Relaxed surfaces of HO12ScHf5 (P21/c)

Miller indices refer to the conventional cell with roughly a = 30.4 Å, b = 5.2 Å, c = 5.3 Å, beta = 89.9°. A slab's termination, or an adsorbate's site, needn't be the most stable one. Unless it was free, the lattice is the bulk crystal's, which may come from another functional.

A (11-1) slab (12 H, 60 Hf, 144 O and 12 Sc atoms), relaxed in r2SCAN:
228
Lattice="7.4056 0 0 -3.5542 30.6322 0 0 0 26.1577" pbc="T T F"
O 4.487 16.44 7.296
O 2.565 11.149 7.53
O -2.841 26.389 7.619
O 5.985 0.972 7.924
O 2.467 2.871 7.939
O 6.273 3.456 7.883
O 0.728 18.164 7.888
H 6.019 0.009 7.97
Hf 2.731 17.262 8.048
Sc 0.508 2.134 8.113
O 4.413 18.727 8.069
Sc 4.422 2.376 8.187
Hf -1.47 17.44 8.18
O 0.057 8.259 8.43
O 3.823 8.657 8.387
Hf 5.746 9.429 8.491
Hf 1.814 9.612 8.506
O 0.021 10.735 8.491
O 2.031 23.524 8.517
O -1.595 23.967 8.485
O 1.986 26.022 8.509
Hf 0.32 24.702 8.578
Hf 3.787 24.859 8.601
O 3.113 5.96 8.669
H -1.795 30.421 8.661
O 5.008 11.242 8.766
O 2.109 15.66 8.84
O -2.364 21.38 8.809
O 1.032 0.323 9.017
Hf 3.213 12.32 8.998
O -0.43 26.483 8.965
Hf -2.215 27.563 9.095
O 3.241 28.535 9.138
O -0.399 28.933 9.112
O 1.236 13.174 9.164
O 5.032 13.658 9.157
Hf -0.712 12.415 9.423
Hf 1.267 27.696 9.477
Hf 6.366 4.503 9.615
Hf 0.891 19.61 9.573
H 2.749 1.354 9.674
O 4.424 3.641 9.716
Hf 2.398 4.45 9.672
O 3.679 1.124 9.847
O 0.628 3.12 9.79
O 0.668 5.631 9.823
O 5.638 6.374 9.782
O 2.596 18.312 9.773
O -1.035 18.883 9.761
Hf 4.344 19.851 9.782
O 0.204 21.529 9.803
H 6.111 1.241 9.866
O -1.679 16.425 9.856
O 2.565 20.831 9.87
Hf 3.779 7.243 10.007
O 2.476 10.741 10.057
Hf -1.586 22.562 10.148
O 4.372 26.018 10.152
O 1.9 8.289 10.294
O 5.694 8.85 10.36
O 3.866 23.541 10.39
O 0.252 24.036 10.439
Hf -0.028 7.454 10.455
Hf 1.934 22.66 10.509
Hf 1.546 14.758 10.572
Sc 3.591 29.872 10.683
O 6.283 1.237 10.825
O 3.177 13.414 10.904
O -0.42 13.969 10.944
Hf 4.929 14.758 10.905
O -2.192 28.632 10.973
O 1.549 29.193 10.988
Sc -0.453 29.918 10.952
O 3.065 5.709 11.215
O -1.007 11.482 11.174
O 0.789 16.608 11.203
O 1.002 26.715 11.228
O 3.272 15.892 11.297
O -2.3 21.03 11.354
Sc 4.496 2.512 11.522
Hf -0.923 17.658 11.541
O 2.537 3.234 11.581
O 6.232 3.82 11.561
O 4.455 18.548 11.616
O 0.847 19.114 11.565
O 1.462 0.571 11.729
Sc 0.57 2.539 11.794
Hf 2.187 9.813 11.909
Hf 2.525 17.678 11.876
Hf 4.144 25.07 12.007
O 3.84 8.467 12.072
O 0.218 8.985 12.092
Hf 5.556 9.878 12.234
O -1.593 23.734 12.168
O 2.181 24.236 12.179
H 5.078 0.252 12.282
O -0.436 6.535 12.308
Hf 0.134 25.14 12.311
O 3.883 10.99 12.422
O 1.399 11.644 12.448
O 1.529 21.788 12.375
O -1.664 16.041 12.463
O -1.544 26.243 12.497
H 1.285 0.274 12.631
O 4.259 0.679 12.575
O 3.385 26.89 12.587
Hf -0.286 12.733 12.724
O 5.066 13.616 12.75
O 1.408 14.163 12.814
Hf 1.688 27.997 12.777
O -0.354 28.887 12.843
O 3.403 29.417 12.797
Hf 3.092 12.808 13.007
Hf 2.761 4.855 13.08
Hf -2.315 28.067 13.078
Hf 4.759 20.114 13.15
O 0.8 4.035 13.314
O -0.962 18.76 13.344
O 4.448 3.506 13.361
Hf 6.163 4.926 13.381
O 2.785 19.307 13.408
Hf 0.732 20.189 13.434
H 2.715 2.017 13.527
O 7.147 1.611 13.583
O 4.467 6.032 13.57
O 1.99 6.679 13.661
O 2.11 16.882 13.695
O -0.953 21.279 13.709
O 3.968 21.933 13.735
Hf 0.312 7.782 13.846
O -1.083 11.134 13.783
O 0.882 26.388 13.849
H 6.328 2.038 13.875
Hf 2.296 23.044 13.924
O 5.67 8.686 13.978
O 2.039 9.188 13.989
O 0.228 23.937 14.066
O 4.011 24.455 14.086
Hf 3.707 7.853 14.15
Hf -1.741 23.11 14.249
Hf 5.326 15.244 14.282
O 2.538 1.719 14.429
Sc -0.124 30.384 14.363
O 3.396 14.375 14.541
O -0.401 13.808 14.593
Hf 1.369 15.265 14.617
O 1.62 29.103 14.597
O -2.091 29.689 14.577
Sc 3.356 30.411 14.635
O 2.746 11.892 14.804
O -0.556 6.208 14.93
O 4.58 17.03 14.86
O -2.619 27.214 14.943
O -0.343 16.314 14.955
O 1.453 21.44 14.983
Sc 0.899 3.005 15.205
O 6.302 3.73 15.17
O 2.638 4.29 15.185
O 0.866 18.953 15.214
O 5.122 1.054 15.333
Hf 2.923 18.164 15.253
O 4.674 19.508 15.254
Sc 4.261 3.05 15.474
Hf 5.918 10.262 15.648
Hf -1.1 18.165 15.586
O 0.194 8.886 15.719
Hf 0.474 25.469 15.703
O 3.986 9.381 15.767
O 2.158 24.072 15.797
O -1.454 24.633 15.864
O 3.48 6.905 16.005
Hf 2.032 10.36 16.01
O -2.03 22.182 16.1
Hf 4.073 25.679 16.151
H 5.295 1.05 16.292
O 0.321 1.166 16.31
O 5.287 12.091 16.288
O 2.125 16.498 16.302
O -0.222 27.291 16.335
O 0.242 11.394 16.354
Hf 3.508 13.071 16.375
O 1.481 14.04 16.397
O 5.256 14.611 16.384
O 2.213 26.549 16.376
O 3.427 29.281 16.442
O -0.182 29.802 16.368
H 1.251 0.937 16.483
Hf 1.485 28.419 16.543
Hf -1.952 28.472 16.486
Hf -0.445 13.313 16.585
Hf 6.585 5.226 16.681
Hf 1.158 20.508 16.735
O 0.845 3.99 17.045
O 4.611 4.387 17.02
O 2.82 19.265 17.001
O -0.79 19.749 16.994
O 2.968 1.967 17.141
Hf 2.661 5.36 17.063
O 0.876 6.44 17.192
Hf 4.639 20.603 17.159
O 2.81 11.542 17.349
O -1.663 17.262 17.317
O 2.843 21.681 17.392
H 2.241 2.502 17.497
O -2.667 26.963 17.489
O 5.866 6.901 17.648
Hf 4.064 8.064 17.557
Hf 0.126 8.22 17.58
O 5.82 9.399 17.641
O 2.041 8.956 17.673
O 0.425 22.188 17.667
Hf -1.368 23.31 17.652
Hf 2.105 23.493 17.667
O 0.389 24.664 17.728
O 4.029 24.266 17.771
Sc 3.492 0.156 18.045
Hf 1.916 15.483 17.978
Sc 3.43 30.547 17.971
O 3.439 14.196 18.088
Hf 5.12 15.661 18.11
O 5.421 1.318 18.233
H 5.387 2.282 18.188
O -2.021 30.052 18.218
O -0.282 14.759 18.269
O 1.579 29.466 18.274
O 3.287 6.534 18.539
O -2.119 21.773 18.628
O 3.365 16.482 18.862

A (101) slab (8 H, 40 Hf, 96 O and 8 Sc atoms), relaxed in r2SCAN with the first 64 atoms held:
152
Lattice="5.1943 0 0 0 30.8305 0 0 0 25.342" pbc="T T F"
O 4.354 6.588 10.941
O 4.346 11.692 10.913
O 4.346 16.802 10.892
O 4.346 21.913 10.873
O 4.353 27.028 10.858
Hf 0.217 20.18 11.138
Hf 0.216 25.29 11.117
Sc 0.2 30.254 11.112
H 2.735 0.314 11.192
O 4.552 1.466 11.169
Hf 0.21 4.848 11.194
Hf 0.217 9.959 11.178
Hf 0.217 15.069 11.158
H 0.138 1.891 11.548
Hf 2.807 28.188 11.546
O 1.954 0.74 11.571
Sc 2.798 2.782 11.628
Hf 2.813 7.747 11.623
Hf 2.814 12.857 11.602
Hf 2.814 17.967 11.582
Hf 2.814 23.077 11.562
O 1.748 16.234 11.848
O 1.749 21.344 11.827
O 1.756 26.448 11.799
O 1.756 6.009 11.882
O 1.749 11.123 11.867
O 3.938 24.653 12.532
O 3.923 29.783 12.545
O 3.95 4.217 12.638
O 3.938 9.322 12.593
O 3.938 14.432 12.572
O 3.938 19.542 12.552
O 1.256 24.156 12.749
O 1.244 29.26 12.704
O 1.271 3.694 12.797
O 1.257 8.825 12.81
O 1.257 13.935 12.79
O 1.257 19.046 12.77
O 3.438 7.029 13.543
O 3.445 12.133 13.515
O 3.446 17.243 13.494
O 3.445 22.354 13.475
O 3.439 27.469 13.46
Hf 2.38 20.621 13.74
Hf 2.381 25.731 13.719
Sc 2.397 30.695 13.714
H 5.056 0.756 13.794
O 3.24 1.907 13.771
Hf 2.388 5.29 13.796
Hf 2.381 10.4 13.78
Hf 2.38 15.51 13.76
Hf 4.985 28.629 14.148
O 0.643 1.181 14.173
H 2.459 2.332 14.15
Sc 4.994 3.223 14.23
Hf 4.979 8.188 14.225
Hf 4.977 13.298 14.204
Hf 4.977 18.408 14.184
Hf 4.978 23.519 14.164
O 0.849 16.675 14.45
O 0.848 21.785 14.429
O 0.841 26.889 14.401
O 0.842 6.45 14.484
O 0.848 11.564 14.469
O 1.404 3.28 7.705
O 1.105 8.404 7.72
O 1.055 13.49 7.708
O 1.033 18.586 7.689
O 1.001 23.676 7.663
O 0.842 28.767 7.65
H 2.897 1.621 7.768
O 3.657 6.166 8.122
O 3.588 11.228 8.123
O 3.564 16.319 8.111
O 3.541 21.416 8.092
O 3.452 26.535 8.086
O 3.527 1.086 8.275
H 5.134 0.039 8.544
Hf 2.365 9.637 8.64
Hf 2.33 14.718 8.618
Hf 2.311 19.814 8.597
Hf 2.271 24.905 8.579
Sc 2.172 29.82 8.576
Hf 2.478 4.596 8.698
Sc 0.101 2.37 8.942
Hf 5.084 7.31 8.93
Hf 5.021 12.386 8.906
Hf 4.997 17.481 8.884
Hf 4.972 22.58 8.864
Hf 4.898 27.669 8.871
O 0.718 0.377 9.03
O 0.999 10.828 9.339
O 0.98 15.926 9.316
O 0.963 21.026 9.293
O 0.903 26.102 9.259
O 1.027 5.729 9.354
O 3.92 8.878 9.82
O 3.896 13.973 9.802
O 3.883 19.075 9.783
O 3.86 24.176 9.763
O 3.852 29.309 9.78
O 3.988 3.788 9.855
O 1.38 18.682 10.239
O 1.364 23.779 10.222
O 1.355 28.849 10.19
O 1.409 3.361 10.271
O 1.401 8.476 10.271
O 1.387 13.578 10.256
O 3.83 9.699 15.12
O 3.815 14.795 15.103
O 3.807 19.9 15.086
O 3.793 25.002 15.071
O 3.785 30.116 15.071
O 3.839 4.628 15.152
O 1.298 19.505 15.54
O 1.274 24.6 15.522
O 1.207 29.689 15.487
O 1.342 4.168 15.562
O 1.334 9.301 15.579
O 1.311 14.402 15.559
O 4.232 12.452 16.049
O 4.214 17.551 16.026
O 4.196 22.649 16.003
O 4.168 27.748 15.988
O 4.291 7.376 16.083
O 4.477 2.27 16.312
Sc 5.093 0.277 16.4
Hf 0.173 21.092 16.436
Hf 0.11 26.168 16.412
Hf 0.296 5.808 16.471
Hf 0.223 10.898 16.478
Hf 0.198 15.996 16.458
Hf 2.716 28.882 16.644
Hf 2.884 13.664 16.745
Hf 2.865 18.759 16.724
Hf 2.83 23.84 16.702
H 0.06 2.608 16.798
Sc 3.022 3.657 16.766
Hf 2.924 8.573 16.764
O 1.668 1.561 17.067
O 1.653 12.061 17.25
O 1.63 17.158 17.231
O 1.606 22.249 17.219
O 1.537 27.312 17.22
O 1.743 6.943 17.256
H 2.297 1.026 17.574
O 4.14 19.987 17.634
O 4.089 25.073 17.622
O 3.791 30.198 17.637
O 4.352 4.71 17.692
O 4.193 9.802 17.68
O 4.161 14.891 17.653

A (310) slab (12 H, 60 Hf, 144 O and 12 Sc atoms), relaxed in r2SCAN with the first 81 atoms held:
228
Lattice="5.2784 0 0 0.1251 34.1584 0 0 0 28.4228" pbc="T T F"
O 1.806 8.719 11.661
O 3.59 31.542 11.678
O 4.433 1.995 12.144
O 2.764 13.339 12.122
Sc 4.619 23.336 12.139
Hf 2.667 0.788 12.235
Hf 0.999 12.131 12.213
O 1.307 24.625 12.302
O 2.769 19.651 12.447
O 4.445 8.308 12.462
O 0.951 31.124 12.493
Hf 4.472 6.262 12.61
Hf 2.804 17.605 12.587
Hf 0.993 29.081 12.626
H 1.752 23.952 12.834
O 3.053 4.55 12.901
O 1.385 15.893 12.878
O 4.883 27.346 12.929
O 0.413 4.512 12.975
O 4.024 15.854 12.953
O 2.244 27.321 12.978
O 4.99 10.69 13.13
O 3.285 22.039 13.127
O 2.351 10.651 13.204
O 0.646 22.014 13.176
O 1.505 33.505 13.152
O 4.144 33.467 13.227
H 3.776 25.408 13.271
Hf 0.931 8.939 13.495
Hf 4.536 20.278 13.479
Hf 2.724 31.754 13.518
O 0.959 6.893 13.644
O 4.578 18.235 13.612
O 2.759 29.709 13.658
O 4.221 24.735 13.803
Hf 4.405 3.07 13.892
Hf 2.736 14.413 13.87
O 2.639 1.863 13.983
O 0.971 13.206 13.961
Sc 0.91 26.024 13.967
O 3.598 6.483 14.444
O 1.938 17.817 14.427
Hf 1.833 5.275 14.535
Hf 0.165 16.617 14.514
O 0.12 29.292 14.471
Hf 3.632 28.088 14.564
O 5.279 1.452 14.784
O 3.61 12.795 14.762
Sc 1.979 21.968 14.806
Hf 3.638 10.749 14.91
H 4.391 22.893 14.9
Hf 0.153 33.564 14.932
O 1.582 24.137 14.97
O 2.218 9.037 15.201
O 0.576 20.384 15.166
O 4.013 31.852 15.223
O 4.857 8.998 15.275
O 3.215 20.334 15.264
O 1.373 31.814 15.298
O 4.155 15.176 15.43
O 0.546 3.833 15.452
O 3.185 3.795 15.526
O 1.516 15.138 15.505
O 2.313 26.656 15.464
O 4.952 26.606 15.561
Hf 1.765 2.083 15.817
Hf 0.097 13.426 15.795
O 3.946 22.853 15.757
H 1.137 24.097 15.828
O 0.125 11.38 15.943
Sc 3.549 25.021 15.921
O 1.793 0.037 15.965
Hf 3.57 7.556 16.193
Hf 1.897 18.902 16.163
Hf 5.363 30.373 16.213
O 1.806 6.349 16.283
O 0.13 17.698 16.256
O 3.59 29.173 16.301
O 2.764 10.969 16.745
Sc 4.619 20.966 16.761
O 4.558 33.784 16.767
H 0.907 27.719 6.617
O 2.605 15.594 7.444
O 0.873 27.177 7.405
O 4.278 4.269 7.472
O 4.883 10.413 7.5
O 3.215 21.756 7.495
O 1.415 33.259 7.507
Hf 2.803 3.051 7.928
Hf 1.13 14.376 7.906
Hf 4.648 8.578 8.223
Hf 2.984 19.905 8.208
Sc 5.019 25.68 8.225
Hf 1.158 31.433 8.241
O 3.221 7.013 8.317
O 1.558 18.346 8.295
O 0.652 23.939 8.326
O 4.997 29.877 8.315
O 0.506 6.879 8.425
O 4.119 18.204 8.401
O 2.296 29.74 8.413
O 3.868 1.539 8.547
O 2.195 12.865 8.524
O 4.925 13.059 8.532
H 3.563 27.918 8.52
O 1.318 1.735 8.558
O 3.456 24.506 8.722
Hf 0.75 11.312 8.933
Hf 4.418 22.614 8.876
Hf 2.546 34.153 8.959
Hf 4.432 5.473 9.122
O 1.061 9.265 9.149
Hf 2.768 16.796 9.092
O 4.674 20.575 9.145
O 3.963 27.287 9.138
Sc 0.898 28.469 9.2
O 2.832 32.108 9.194
O 0.861 15.6 9.33
O 2.53 4.271 9.354
O 1.987 20.269 9.837
Hf 1.932 7.554 9.874
O 3.651 8.935 9.857
Hf 0.273 18.872 9.858
O 1.049 26.229 9.929
Hf 3.696 30.386 9.895
O 0.15 31.764 9.878
Sc 1.867 24.192 10.021
O 5.205 3.806 10.141
O 3.539 15.136 10.113
Hf 5.266 1.784 10.239
Hf 3.597 13.114 10.213
H 3.911 25.09 10.23
O 1.225 0.018 10.633
O 3.867 0.082 10.613
O 4.837 11.349 10.609
O 2.199 11.415 10.592
O 0.53 22.718 10.58
O 3.193 22.685 10.596
O 4.197 17.51 10.833
H 0.603 26.175 10.789
O 2.302 28.947 10.829
O 3.224 6.118 10.883
O 0.583 6.178 10.855
O 1.566 17.442 10.855
O 4.982 28.981 10.923
Hf 1.721 4.455 11.248
Hf 5.333 15.788 11.228
O 3.905 25.298 11.189
O 1.764 2.393 11.325
O 0.093 13.728 11.301
Sc 3.576 27.427 11.326
Hf 3.534 9.931 11.613
Hf 1.867 21.261 11.595
Hf 5.328 32.75 11.636
O 0.188 20 11.674
Hf 1.035 9.762 16.794
Hf 2.829 32.574 16.817
O 1.209 22.289 16.954
O 4.477 5.954 17.101
O 2.779 17.286 17.087
O 0.985 28.766 17.139
Hf 4.519 3.896 17.181
Hf 2.843 15.233 17.161
Hf 1.044 26.706 17.19
H 1.816 21.71 17.433
O 3.015 2.226 17.545
O 1.34 13.565 17.522
O 0.377 2.168 17.571
O 3.983 13.507 17.552
O 2.23 24.992 17.577
O 4.863 25.006 17.578
O 2.369 8.267 17.812
O 5.01 8.333 17.796
O 0.661 19.64 17.774
O 3.29 19.669 17.757
H 3.756 23.12 17.768
O 1.527 31.148 17.818
O 4.164 31.085 17.837
Hf 0.971 6.573 18.192
Hf 4.526 17.937 18.158
Hf 2.77 29.382 18.216
O 1.031 4.543 18.291
O 4.602 15.894 18.286
O 3.901 22.316 18.285
O 2.851 27.357 18.32
O 0.914 10.748 18.549
Hf 2.63 12.14 18.534
Hf 4.308 0.796 18.554
Sc 0.885 23.715 18.643
O 2.712 33.567 18.57
O 2.002 15.425 19.037
O 3.704 4.081 19.071
O 0.255 26.871 19.102
Hf 1.808 2.882 19.309
O 3.504 10.42 19.252
Hf 0.122 14.228 19.29
Hf 3.637 25.682 19.316
O 5.302 33.236 19.278
Sc 2.044 19.645 19.376
Hf 3.818 8.379 19.472
Hf 0.339 31.191 19.493
O 1.356 21.759 19.702
O 0.615 18.132 19.823
O 4.919 6.621 19.871
O 2.369 6.82 19.881
O 3.195 18.015 19.91
O 1.446 29.437 19.899
O 4.175 29.623 19.897
O 0.456 1.466 20.001
O 4.052 12.806 19.983
O 2.298 24.269 20.023
O 3.018 1.33 20.111
O 1.337 12.673 20.088
O 4.825 24.064 20.119
Hf 5.193 11.115 20.182
Sc 3.442 22.682 20.235
Hf 1.716 33.929 20.204
Hf 1.721 16.667 20.444
Hf 3.435 5.311 20.494
Hf 5.246 28.115 20.509
H 0.965 21.882 20.574
O 3.396 20.678 20.836
O 4.961 9.272 20.904
O 0.284 15.407 20.949
O 1.484 32.087 20.924
O 1.966 4.079 20.957
O 3.796 26.866 20.98
H 4.036 19.998 21.066

A (20-1) slab (12 H, 60 Hf, 144 O and 12 Sc atoms), relaxed in r2SCAN:
228
Lattice="5.1943 0 0 0 32.2191 0 0 0 29.5279" pbc="T T F"
O 3.969 21.434 7.615
H 4.584 0.807 7.679
O 3.876 5.253 7.741
O 3.926 10.649 7.71
O 3.875 16.029 7.664
O 3.833 27.017 7.747
Sc 0.185 30.435 7.823
O 4.244 32.128 7.84
H 2.594 31.253 7.989
Hf 4.993 20.027 8.419
Hf 2.87 25.486 8.449
O 1.229 28.852 8.394
Hf 4.973 9.261 8.512
Hf 2.827 14.641 8.465
O 3.695 18.517 8.512
O 4.136 23.948 8.454
O 4.13 2.33 8.628
Hf 2.833 3.871 8.566
O 3.679 7.748 8.609
O 4.12 13.131 8.569
O 1.028 18.266 8.643
O 1.631 23.681 8.599
O 1.841 31.387 8.592
O 1.014 7.506 8.729
O 1.59 12.884 8.691
O 1.609 2.126 8.757
O 4.019 29.597 8.821
O 1.608 20.703 8.991
O 1.02 26.063 8.973
O 1.03 4.565 9.118
O 1.581 9.937 9.102
O 1.025 15.315 9.056
Hf 2.947 22.266 9.121
Hf 2.93 11.486 9.233
Hf 4.877 16.868 9.182
Hf 4.869 6.104 9.266
Hf 4.983 27.673 9.265
Sc 2.897 0.829 9.479
Hf 2.36 18.925 10.026
Hf 0.28 24.285 9.984
Sc 2.365 29.56 9.996
Hf 2.341 8.162 10.121
Hf 0.262 13.542 10.079
O 4.002 20.546 10.15
Hf 0.278 2.774 10.151
O 3.989 9.787 10.249
O 3.813 15.168 10.203
O 3.862 25.92 10.18
O 3.818 4.408 10.286
H 5.018 30.287 10.473
O 3.925 23.015 10.903
O 1.312 27.957 10.923
O 3.912 12.263 11.012
O 1.34 17.248 11.032
O 3.894 17.642 10.958
O 1.285 22.605 10.978
O 3.859 28.343 11.028
O 0.59 30.483 11.039
O 3.223 31.28 11.043
O 1.309 1.092 11.102
O 3.957 1.613 11.14
O 1.325 6.499 11.121
O 3.885 6.882 11.052
O 1.273 11.874 11.084
O 1.544 25.093 11.41
H 2.415 31.631 11.446
O 1.521 14.371 11.516
O 1.088 19.741 11.457
O 1.52 3.622 11.579
O 1.083 8.996 11.56
Hf 5.041 21.353 11.846
Hf 5.031 10.61 11.947
Hf 2.769 15.984 11.896
Hf 2.743 26.702 11.873
Hf 2.761 5.237 11.989
Sc 4.983 0.007 12.073
Hf 2.394 23.494 12.524
Sc 0.17 28.702 12.479
Hf 2.388 12.77 12.617
Hf 0.221 18.139 12.563
Hf 2.383 2.027 12.691
Hf 0.21 7.396 12.657
O 3.683 14.376 12.94
O 4.123 19.743 12.889
O 3.667 25.103 12.888
H 2.695 29.478 12.932
O 4.111 9.006 12.988
O 3.645 3.658 13.065
O 3.881 22.216 13.432
O 1.252 27.066 13.391
O 3.873 11.486 13.531
O 1.296 16.35 13.505
O 3.926 16.856 13.479
O 1.318 21.705 13.454
O 3.903 27.563 13.507
O 1.944 29.623 13.521
O 4.545 30.435 13.542
O 1.301 0.277 13.573
O 1.284 5.619 13.593
O 3.912 6.131 13.577
O 1.306 10.981 13.555
O 3.84 0.785 13.655
O 1.029 24.177 13.892
O 1.045 13.46 14.009
O 1.565 18.828 13.954
O 1.028 2.75 14.071
O 1.546 8.096 14.056
H 0.136 30.635 14.069
Hf 2.82 20.438 14.316
Hf 4.987 25.793 14.32
Hf 2.807 9.703 14.409
Hf 4.985 15.075 14.361
Hf 4.971 4.349 14.458
Sc 2.792 31.362 14.546
Sc 2.403 27.826 14.982
Hf 2.388 17.266 15.118
Hf 0.223 22.62 15.07
Hf 0.207 1.176 15.208
Hf 2.374 6.531 15.212
Hf 0.209 11.894 15.167
O 4.15 13.509 15.519
O 3.649 18.873 15.472
O 4.166 24.219 15.457
H 5.058 28.553 15.459
O 4.166 2.792 15.636
O 3.629 8.141 15.574
O 3.91 21.35 15.935
O 1.354 26.184 15.873
O 1.268 10.113 16.049
O 3.898 10.619 16.023
O 1.322 15.484 15.997
O 3.889 15.988 15.973
O 1.282 20.838 15.951
O 3.893 26.692 15.955
O 0.649 28.753 15.986
O 3.25 29.565 16.007
O 1.292 31.625 16.021
O 1.313 4.753 16.095
O 3.876 5.264 16.074
O 3.942 32.122 16.137
O 1.083 17.963 16.54
O 1.55 23.311 16.463
O 1.528 1.867 16.64
O 1.072 7.226 16.639
O 1.512 12.593 16.588
H 2.499 29.71 16.596
Hf 2.812 24.942 16.837
Hf 2.807 14.199 16.911
Hf 4.984 19.573 16.871
Hf 2.801 3.475 17.004
Hf 4.974 8.83 16.965
Sc 5.024 30.486 17.049
Hf 2.434 21.732 17.539
Sc 0.211 26.962 17.455
Hf 2.426 10.985 17.632
Hf 0.163 16.359 17.581
Hf 2.451 0.267 17.654
Hf 0.153 5.616 17.682
O 3.674 23.347 17.949
O 3.673 12.598 18.011
O 4.112 17.973 17.968
O 3.65 1.876 18.118
O 4.106 7.228 18.07
H 2.779 27.557 18.082
O 3.922 15.095 18.444
O 3.869 20.47 18.407
O 1.237 25.356 18.388
O 3.886 25.877 18.426
O 3.909 4.364 18.55
O 3.854 9.721 18.496
O 1.283 14.706 18.516
O 1.31 20.087 18.476
O 1.971 27.908 18.484
O 4.605 28.706 18.489
O 1.335 30.845 18.499
O 1.269 3.955 18.625
O 1.3 9.327 18.57
O 3.882 31.231 18.605
H 0.176 28.901 19.055
O 1.377 22.561 19.242
O 1.333 1.049 19.348
O 1.382 11.801 19.325
O 1.205 17.182 19.278
O 1.193 6.423 19.378
Hf 4.932 13.427 19.449
Hf 2.853 18.807 19.407
Hf 4.917 24.195 19.377
Hf 4.915 2.684 19.544
Hf 2.835 8.044 19.502
Sc 2.83 29.628 19.532
Sc 2.297 26.14 20.048
Hf 0.317 10.101 20.346
Hf 2.264 15.483 20.295
Hf 0.325 20.865 20.262
Hf 0.211 31.515 20.263
Hf 2.247 4.703 20.407
O 3.613 17.032 20.425
O 4.164 22.404 20.41
O 3.586 6.266 20.537
O 4.169 11.654 20.472
O 4.174 0.906 20.555
O 1.175 29.591 20.707
O 3.604 14.085 20.837
O 4.18 19.463 20.799
O 3.586 24.843 20.771
O 3.563 3.288 20.929
O 4.166 8.703 20.885
O 1.515 19.221 20.919
O 1.065 24.639 20.9
O 3.354 27.801 20.936
O 1.499 8.452 21.016
O 1.075 13.838 20.959
Hf 0.221 17.708 21.016
Hf 2.362 23.098 20.962
Hf 2.324 1.483 21.079
O 1.058 3.021 21.074
Hf 0.201 6.942 21.109
Hf 2.367 12.328 21.063
O 3.965 30.336 21.134
H 2.601 27.935 21.539
O 0.95 27.06 21.687
Sc 5.009 28.753 21.705
O 1.268 16.32 21.818
O 1.319 21.716 21.787
H 0.61 26.162 21.849
O 1.361 32.171 21.781
O 1.225 5.535 21.913
O 1.319 10.94 21.864
